Relaxed structures: Pnnm FeAs2(010) on I-42d CuInSe2(103)

4 cells of FeAs2(010) on 1 of CuInSe2(103), with [001] along [010]; the film is strained by +1.0% and −0.4% in the plane and +0.1% along its normal. The learned potential PET-MAD placed the film on the substrate, for up to three pairs of terminations. DFT then relaxed up to 6 Å on each side of the interface, with the rest of the substrate held and the rest of the film rigid, and the same atoms of each slab alone.

The interface (64 As, 14 Cu, 32 Fe, 14 In and 28 Se atoms), relaxed in r2SCAN+rVV10:
152
Lattice="5.7861 0 0 -2.893 10.4423 0 0 0 60.48" pbc="T T F"
Se 1.65 6.345 7.385
Se 1.608 2.144 8.208
In 0.486 4.49 8.443
Se -1.49 8.426 9.111
In 0.384 0.287 9.437
Cu 2.697 6.506 9.483
Se 4.181 4.542 10.001
Cu 2.765 2.543 10.283
Se 4.184 0.664 10.992
In -0.015 8.8 11.201
Se 1.637 6.852 11.648
In -0.037 4.88 12.054
Se 1.446 2.746 12.328
Cu -0.003 0.86 12.804
Se -1.621 9.291 13.247
Cu 2.893 7.282 13.649
Se -1.446 5.418 14.149
In 2.893 3.263 14.454
Se 4.514 1.254 14.856
In 0 9.687 15.258
Se 1.446 7.532 15.563
Cu 0 5.668 16.062
Se 1.272 3.658 16.465
Cu 0 1.649 16.867
Se -1.446 10.227 17.366
In 2.893 8.072 17.671
Se -1.272 6.063 18.073
In 2.893 4.053 18.475
Se 4.34 1.898 18.78
Cu 2.893 0.034 19.28
Se 1.272 8.467 19.682
Cu 0 6.458 20.084
Se 1.446 4.593 20.584
In 0 2.439 20.889
Se 1.621 0.429 21.291
In 2.893 8.862 21.693
Se -1.446 6.707 21.998
Cu 2.893 4.843 22.497
Se 4.165 2.834 22.899
Cu 2.893 0.824 23.302
Se 1.446 9.402 23.801
In 0 7.248 24.106
Se 1.647 5.264 24.544
In 0.015 3.268 24.874
Se 1.427 1.1 25.162
Cu 3.137 9.508 25.534
Se -1.579 7.512 26.223
Cu 2.719 5.652 26.702
Se 4.261 3.755 26.932
In 2.956 1.517 27.237
Se 1.435 9.79 27.205
In -0.081 7.949 28.408
Cu 5.742 0.006 28.841
Se 1.505 5.88 28.764
Cu -0.348 4.329 28.891
Se 1.61 1.451 29.433
As 3.64 3.867 30.618
As -2.153 9.01 30.644
As 0.647 9.069 30.759
As 0.63 3.782 30.948
Fe 2.104 5.434 31.536
Fe 5.046 0.219 31.578
Fe 2.13 0.294 31.564
Fe -0.784 5.467 31.665
As 3.609 1.957 32.288
As 0.669 7.159 32.331
As 3.549 7.154 32.31
As 0.666 1.859 32.46
As -0.764 4.572 33.734
As 2.139 4.556 33.68
As -0.75 9.785 33.693
As 2.128 9.775 33.69
Fe 0.687 2.876 34.519
Fe 3.578 2.892 34.481
Fe -2.211 8.114 34.478
Fe 0.688 8.105 34.49
As 2.143 1.213 35.328
As 5.015 1.217 35.325
As 2.133 6.438 35.31
As -0.762 6.456 35.335
As 0.687 3.817 36.654
As 3.58 3.817 36.654
As -2.205 9.039 36.654
As 0.687 9.039 36.654
Fe 2.131 0.272 37.475
Fe 5.024 0.272 37.475
Fe -0.762 5.493 37.475
Fe 2.131 5.493 37.475
As 0.686 1.952 38.293
As 3.579 1.952 38.293
As 0.686 7.173 38.293
As 3.579 7.173 38.293
As -0.761 4.56 39.633
As 2.131 4.56 39.633
As -0.761 9.781 39.633
As 2.131 9.781 39.633
Fe 0.688 2.885 40.454
Fe 3.581 2.885 40.454
Fe -2.205 8.106 40.454
Fe 0.688 8.106 40.454
As 2.133 1.205 41.274
As 5.026 1.205 41.274
As -0.76 6.426 41.274
As 2.133 6.426 41.274
As 0.687 3.817 42.615
As 3.58 3.817 42.615
As -2.205 9.039 42.615
As 0.687 9.039 42.615
Fe 2.131 0.272 43.435
Fe 5.024 0.272 43.435
Fe -0.762 5.493 43.435
Fe 2.131 5.493 43.435
As 0.686 1.952 44.254
As 3.579 1.952 44.254
As 0.686 7.173 44.254
As 3.579 7.173 44.254
As -0.761 4.56 45.594
As 2.131 4.56 45.594
As -0.761 9.781 45.594
As 2.131 9.781 45.594
Fe 0.688 2.885 46.415
Fe 3.581 2.885 46.415
Fe -2.205 8.106 46.415
Fe 0.688 8.106 46.415
As 2.133 1.205 47.235
As 5.026 1.205 47.235
As -0.76 6.426 47.235
As 2.133 6.426 47.235
As 0.689 3.833 48.553
As 3.582 3.833 48.553
As -2.204 9.054 48.553
As 0.689 9.054 48.553
Fe 2.133 0.269 49.371
Fe 5.026 0.269 49.371
Fe -0.76 5.49 49.371
Fe 2.133 5.49 49.371
As 0.687 1.944 50.161
As 3.58 1.944 50.161
As 0.687 7.165 50.161
As 3.58 7.165 50.161
As -0.759 4.535 51.543
As 2.134 4.535 51.543
As -0.759 9.756 51.543
As 2.134 9.756 51.543
Fe 0.689 2.818 52.232
Fe 3.582 2.818 52.232
Fe -2.204 8.04 52.232
Fe 0.689 8.04 52.232
As 2.129 1.222 53.187
As 5.022 1.222 53.187
As -0.764 6.443 53.187
As 2.129 6.443 53.187

The strained slab of Pnnm FeAs2(010) alone (64 As and 32 Fe atoms), relaxed in r2SCAN+rVV10:
96
Lattice="5.7861 0 0 -2.893 10.4423 0 0 0 35.84" pbc="T T F"
As 0.697 3.841 6.601
As 3.59 3.841 6.601
As -2.197 9.062 6.601
As 0.696 9.062 6.601
Fe 2.143 0.205 7.621
Fe 5.035 0.205 7.621
Fe -0.75 5.426 7.621
Fe 2.143 5.426 7.621
As 0.696 1.952 8.272
As 3.589 1.952 8.272
As 0.697 7.174 8.272
As 3.59 7.174 8.272
As -0.75 4.538 9.675
As 2.143 4.538 9.675
As -0.75 9.76 9.675
As 2.143 9.76 9.675
Fe 0.697 2.87 10.473
Fe 3.59 2.87 10.473
Fe -2.197 8.091 10.473
Fe 0.696 8.091 10.473
As 2.143 1.204 11.293
As 5.036 1.204 11.293
As -0.75 6.425 11.293
As 2.143 6.425 11.293
As 0.698 3.8 12.63
As 3.591 3.8 12.63
As -2.195 9.021 12.63
As 0.698 9.021 12.63
Fe 2.142 0.255 13.45
Fe 5.035 0.255 13.45
Fe -0.751 5.476 13.45
Fe 2.142 5.476 13.45
As 0.697 1.935 14.269
As 3.59 1.935 14.269
As 0.697 7.156 14.269
As 3.59 7.156 14.269
As -0.751 4.543 15.609
As 2.142 4.543 15.609
As -0.751 9.764 15.609
As 2.142 9.764 15.609
Fe 0.699 2.868 16.43
Fe 3.592 2.868 16.43
Fe -2.194 8.089 16.43
Fe 0.699 8.089 16.43
As 2.143 1.188 17.25
As 5.037 1.188 17.25
As -0.75 6.409 17.25
As 2.143 6.409 17.25
As 0.698 3.8 18.59
As 3.591 3.8 18.59
As -2.195 9.021 18.59
As 0.698 9.021 18.59
Fe 2.142 0.255 19.411
Fe 5.035 0.255 19.411
Fe -0.751 5.476 19.411
Fe 2.142 5.476 19.411
As 0.697 1.935 20.229
As 3.59 1.935 20.229
As 0.697 7.156 20.229
As 3.59 7.156 20.229
As -0.751 4.543 21.57
As 2.142 4.543 21.57
As -0.751 9.764 21.57
As 2.142 9.764 21.57
Fe 0.699 2.868 22.39
Fe 3.592 2.868 22.39
Fe -2.194 8.089 22.39
Fe 0.699 8.089 22.39
As 2.143 1.188 23.21
As 5.037 1.188 23.21
As -0.75 6.409 23.21
As 2.143 6.409 23.21
As 0.699 3.816 24.529
As 3.592 3.816 24.529
As -2.194 9.037 24.529
As 0.699 9.037 24.529
Fe 2.143 0.252 25.346
Fe 5.036 0.252 25.346
Fe -0.75 5.473 25.346
Fe 2.143 5.473 25.346
As 0.698 1.927 26.136
As 3.591 1.927 26.136
As 0.698 7.148 26.136
As 3.591 7.148 26.136
As -0.748 4.517 27.519
As 2.145 4.517 27.519
As -0.748 9.739 27.519
As 2.145 9.739 27.519
Fe 0.7 2.801 28.208
Fe 3.593 2.801 28.208
Fe -2.193 8.022 28.208
Fe 0.7 8.022 28.208
As 2.14 1.205 29.162
As 5.033 1.205 29.162
As -0.753 6.426 29.162
As 2.14 6.426 29.162

The interface (64 As, 14 Cu, 32 Fe, 14 In and 28 Se atoms), relaxed in r2SCAN+rVV10:
152
Lattice="5.7861 0 0 -2.893 10.4423 0 0 0 60.48" pbc="T T F"
Se 4.511 4.413 7.293
Se 4.524 0.731 8.088
Cu 2.993 5.796 8.158
Cu 3.323 2.751 8.504
In 0.45 9.316 9.233
Se 1.503 6.925 9.409
In -0.106 4.821 9.531
Se 1.427 2.701 9.936
Cu 5.545 0.83 10.242
Se -1.619 9.345 10.801
Cu 2.996 7.281 11.292
Se -1.421 5.368 11.745
In 2.863 3.25 12.029
Se 4.518 1.246 12.415
In 0 9.687 12.851
Se 1.446 7.532 13.156
Cu 0 5.668 13.655
Se 1.272 3.658 14.058
Cu 0 1.649 14.46
Se -1.446 10.227 14.959
In 2.893 8.072 15.264
Se -1.272 6.063 15.666
In 2.893 4.053 16.068
Se 4.34 1.898 16.374
Cu 2.893 0.034 16.873
Se 1.272 8.467 17.275
Cu 0 6.458 17.677
Se 1.446 4.593 18.177
In 0 2.439 18.482
Se 1.621 0.429 18.884
In 2.893 8.862 19.286
Se -1.446 6.707 19.591
Cu 2.893 4.843 20.09
Se 4.165 2.834 20.492
Cu 2.893 0.824 20.895
Se 1.446 9.402 21.394
In 0 7.248 21.699
Se 1.621 5.238 22.101
In 0 3.229 22.503
Se 1.446 1.074 22.808
Cu 2.893 9.652 23.308
Se -1.621 7.643 23.71
Cu 2.86 5.64 24.165
Se 4.366 3.807 24.671
In 2.869 1.67 24.88
Se 1.605 10.105 25.26
In 0.042 8.055 25.68
Se 1.453 5.907 26.133
Cu -0.081 4.131 26.721
Se 1.195 2.052 26.858
Cu -2.882 10.435 27.261
Se -1.378 8.654 27.699
In 2.922 6.596 28.214
In 3.204 1.976 28.491
Se 4.371 4.456 28.754
Se 1.38 10.137 29.107
As -0.212 7.586 30.623
As -0.142 2.388 30.71
As 2.629 7.575 30.756
As 2.581 2.411 30.947
Fe 1.226 9.286 31.543
Fe 4.153 3.988 31.61
Fe -1.666 9.202 31.617
Fe 1.19 4.058 31.739
As 5.58 0.521 32.347
As 2.661 0.46 32.397
As 2.686 5.717 32.369
As -0.243 5.78 32.354
As 4.124 3.122 33.725
As -1.673 8.35 33.727
As 1.214 8.355 33.695
As 1.213 3.138 33.786
Fe -0.229 1.447 34.537
Fe 2.67 1.447 34.539
Fe -0.231 6.683 34.535
Fe 2.667 6.685 34.518
As 4.113 5.008 35.348
As 1.221 10.218 35.35
As 1.215 5.03 35.375
As -1.678 10.23 35.359
As -0.228 2.388 36.691
As 2.666 2.388 36.691
As -0.228 7.609 36.691
As 2.666 7.609 36.691
Fe 1.216 4.064 37.511
Fe 4.109 4.064 37.511
Fe -1.677 9.285 37.511
Fe 1.216 9.285 37.511
As 2.664 0.523 38.329
As 5.557 0.523 38.329
As -0.229 5.744 38.329
As 2.664 5.744 38.329
As 1.216 3.131 39.67
As 4.109 3.131 39.67
As -1.677 8.352 39.67
As 1.216 8.352 39.67
Fe -0.227 1.456 40.49
Fe 2.666 1.456 40.49
Fe -0.227 6.677 40.49
Fe 2.666 6.677 40.49
As 1.218 4.997 41.311
As 4.111 4.997 41.311
As -1.675 10.218 41.311
As 1.218 10.218 41.311
As -0.228 2.388 42.651
As 2.666 2.388 42.651
As -0.228 7.609 42.651
As 2.666 7.609 42.651
Fe 1.216 4.064 43.472
Fe 4.109 4.064 43.472
Fe -1.677 9.285 43.472
Fe 1.216 9.285 43.472
As 2.664 0.523 44.29
As 5.557 0.523 44.29
As -0.229 5.744 44.29
As 2.664 5.744 44.29
As 1.216 3.131 45.631
As 4.109 3.131 45.631
As -1.677 8.352 45.631
As 1.216 8.352 45.631
Fe -0.227 1.456 46.451
Fe 2.666 1.456 46.451
Fe -0.227 6.677 46.451
Fe 2.666 6.677 46.451
As 1.218 4.997 47.271
As 4.111 4.997 47.271
As -1.675 10.218 47.271
As 1.218 10.218 47.271
As -0.226 2.404 48.59
As 2.667 2.404 48.59
As -0.226 7.625 48.59
As 2.667 7.625 48.59
Fe 1.218 4.061 49.407
Fe 4.111 4.061 49.407
Fe -1.675 9.283 49.407
Fe 1.218 9.283 49.407
As 2.665 0.515 50.197
As 5.558 0.515 50.197
As -0.228 5.736 50.197
As 2.665 5.736 50.197
As 1.219 3.106 51.58
As 4.112 3.106 51.58
As -1.674 8.327 51.58
As 1.219 8.327 51.58
Fe -0.226 1.389 52.268
Fe 2.667 1.389 52.268
Fe -0.226 6.61 52.268
Fe 2.667 6.61 52.268
As 1.214 5.014 53.223
As 4.107 5.014 53.223
As -1.679 10.235 53.223
As 1.214 10.235 53.223
